Relaxed point defects in YSeS (Immm)

Each is one defect in a periodic cell, named by the atoms that it adds and removes. Nearby atoms may have rearranged, and its site needn't be the most stable one. Unless it was free, the lattice is the bulk crystal's, which may come from another functional.

S in place of one Se atom (S17Se15Y16, charge -2), loosely relaxed in r2SCAN:
48
Lattice="-8.071 5.4311 0 8.071 5.4311 0 0 0 -13.1299" pbc="T T T"
Y -2.109 2.711 -11.225
Y 2.13 2.701 -11.212
Y 2.133 8.137 -11.213
Y -2.119 8.153 -11.212
S -6.033 5.435 -10.426
S -2.033 5.422 -10.418
S 2.043 5.433 -10.418
S 6.043 5.425 -10.424
S 0.007 2.712 -9.467
S 0.006 8.144 -9.463
S -4.026 2.713 -9.335
S -4.033 8.144 -9.33
Y -8.066 5.428 -8.734
Y -4.032 5.427 -8.682
Y 0.005 5.43 -8.733
Y 4.043 5.431 -8.681
Se 1.627 1.121 -6.567
Se -5.685 4.292 -6.57
Se -1.617 4.302 -6.569
Se 2.389 4.296 -6.57
Se -2.381 6.561 -6.568
Se 1.629 6.555 -6.567
Se 5.697 6.563 -6.567
Se -1.619 9.733 -6.569
Y -4.034 5.426 -4.456
Y 4.04 5.431 -4.457
Y 0.003 5.43 -4.404
Y 0.003 10.858 -4.403
S -4.028 2.712 -3.803
S -4.034 8.144 -3.807
S 0.006 2.712 -3.67
S 0.005 8.144 -3.674
S -6.034 5.435 -2.712
S -2.034 5.422 -2.719
S 2.041 5.433 -2.719
S 6.041 5.424 -2.713
Y -2.11 2.711 -1.913
Y 2.128 2.701 -1.924
Y 2.132 8.137 -1.924
Y -2.121 8.153 -1.926
S -0.25 1.694 -0.004
Se 0.206 3.871 -0.003
Se -3.987 4.082 -0.004
Se 4.078 4.085 -0.004
Se -4.088 6.766 -0.004
Se 3.997 6.763 -0.004
Se -0.193 6.984 -0.004
Se 0.187 9.309 -0.004

S in place of one Se atom (S17Se15Y16, charge -4), loosely relaxed in r2SCAN:
48
Lattice="-8.071 5.4311 0 8.071 5.4311 0 0 0 -13.1299" pbc="T T T"
Y -2.095 2.706 -11.222
Y 2.096 2.699 -11.169
Y -2.119 8.147 -11.209
Y 2.116 8.143 -11.151
S -2.033 5.429 -10.406
S 6.045 5.427 -10.417
S -6.031 5.428 -10.269
S 2.04 5.432 -10.268
S -0.019 2.707 -9.448
S -0.022 8.141 -9.446
S -3.996 2.715 -9.34
S -4.023 8.147 -9.34
Y -0.105 5.446 -8.575
Y 7.968 5.44 -8.574
Y -3.912 5.413 -8.525
Y 4.158 5.418 -8.528
Se -1.938 1.367 -6.569
Se -2.053 4.057 -6.569
Se 6.013 4.058 -6.568
Se -6.334 4.281 -6.568
Se 1.747 4.296 -6.568
Se -5.793 6.567 -6.569
Se 2.29 6.58 -6.569
Se -1.947 6.799 -6.569
Y -3.913 5.413 -4.612
Y -0.106 5.446 -4.562
Y 4.157 5.417 -4.609
Y 7.968 5.44 -4.564
S -3.997 2.715 -3.797
S -4.024 8.146 -3.797
S -0.019 2.707 -3.69
S -0.023 8.141 -3.692
S -6.031 5.427 -2.868
S 2.039 5.432 -2.869
S -2.034 5.429 -2.731
S 6.044 5.427 -2.72
Y 2.095 2.699 -1.969
Y 2.115 8.143 -1.986
Y -2.096 2.706 -1.915
Y -2.12 8.148 -1.928
S -0.025 1.672 -0.005
Se 0.057 3.885 -0.003
Se -4.027 4.076 -0.004
Se 4.025 4.079 -0.004
Se -4.083 6.768 -0.004
Se 4.023 6.767 -0.004
Se -0.12 6.99 -0.005
Se 0.131 9.319 -0.003

S in place of one Se atom (S17Se15Y16, charge -1, atomic moments summing to 0.6 μB), loosely relaxed in r2SCAN:
48
Lattice="-8.071 5.4311 0 8.071 5.4311 0 0 0 -13.1299" pbc="T T T"
Y -2.058 2.714 -11.166
Y 2.082 2.701 -11.151
Y 2.085 8.134 -11.15
Y -2.069 8.157 -11.147
S -6.043 5.43 -10.417
S -2.025 5.428 -10.411
S 2.033 5.431 -10.411
S 6.054 5.429 -10.418
S 0.006 2.713 -9.408
S 0.007 8.144 -9.406
S -4.026 2.713 -9.332
S -4.033 8.145 -9.325
Y -8.066 5.429 -8.699
Y -4.034 5.427 -8.673
Y 0.003 5.43 -8.699
Y 4.044 5.431 -8.675
Se 1.64 1.126 -6.568
Se -5.69 4.294 -6.569
Se -1.63 4.297 -6.569
Se 2.388 4.301 -6.569
Se -2.377 6.556 -6.568
Se 1.64 6.558 -6.568
Se 5.703 6.558 -6.568
Se -1.628 9.729 -6.569
Y -4.035 5.427 -4.464
Y 4.043 5.431 -4.463
Y -8.068 5.429 -4.438
Y 0.002 5.43 -4.437
S -4.026 2.713 -3.806
S -4.034 8.145 -3.813
S 0.006 2.713 -3.73
S 0.006 8.145 -3.731
S -6.044 5.431 -2.721
S -2.026 5.428 -2.727
S 2.032 5.431 -2.726
S 6.053 5.429 -2.719
Y -2.059 2.715 -1.971
Y 2.081 2.701 -1.986
Y 2.084 8.134 -1.987
Y -2.07 8.157 -1.99
S -0.291 1.698 -0.004
Se 0.244 3.869 -0.003
Se -3.918 3.974 -0.004
Se 4.136 3.97 -0.004
Se -4.172 6.873 -0.004
Se 3.943 6.876 -0.004
Se -0.255 6.981 -0.004
Se 0.242 9.291 -0.003

S in place of one Se atom (S17Se15Y16, charge -3, atomic moments summing to 0.6 μB), loosely relaxed in r2SCAN:
48
Lattice="-8.071 5.4311 0 8.071 5.4311 0 0 0 -13.1299" pbc="T T T"
Y -2.048 2.696 -11.285
Y 2.06 2.711 -11.286
Y -2.062 8.141 -11.273
Y 2.074 8.15 -11.27
S -6.048 5.438 -10.426
S -2.019 5.421 -10.421
S 2.028 5.433 -10.417
S 6.055 5.421 -10.425
S 0.006 2.71 -9.451
S -4.022 2.713 -9.399
S -4.038 8.143 -9.4
S 0.003 8.144 -9.444
Y -4.032 5.428 -8.71
Y 0.004 5.431 -8.729
Y 4.043 5.43 -8.707
Y 0.003 10.857 -8.73
Se 1.637 1.118 -6.567
Se -5.687 4.297 -6.57
Se -1.631 4.304 -6.57
Se 2.386 4.3 -6.57
Se -2.38 6.555 -6.567
Se 1.644 6.553 -6.567
Se 5.696 6.556 -6.567
Se -1.632 9.734 -6.57
Y -4.035 5.428 -4.428
Y 0.002 5.431 -4.408
Y 4.04 5.43 -4.43
Y 0 10.857 -4.407
S -4.024 2.713 -3.738
S 0.005 2.711 -3.687
S 4.031 2.712 -3.737
S 0.002 8.144 -3.693
S -6.05 5.438 -2.711
S -2.021 5.421 -2.716
S 2.026 5.433 -2.72
S 6.053 5.421 -2.712
Y -2.049 2.696 -1.852
Y 2.059 2.711 -1.851
Y -2.063 8.141 -1.864
Y 2.073 8.15 -1.867
S -0.008 1.57 -0.004
Se -0.012 4.006 -0.004
Se -4.027 4.082 -0.004
Se 4.032 4.087 -0.003
Se -4.037 6.763 -0.004
Se 4.043 6.763 -0.003
Se 0.022 6.875 -0.004
Se -0.009 9.432 -0.004
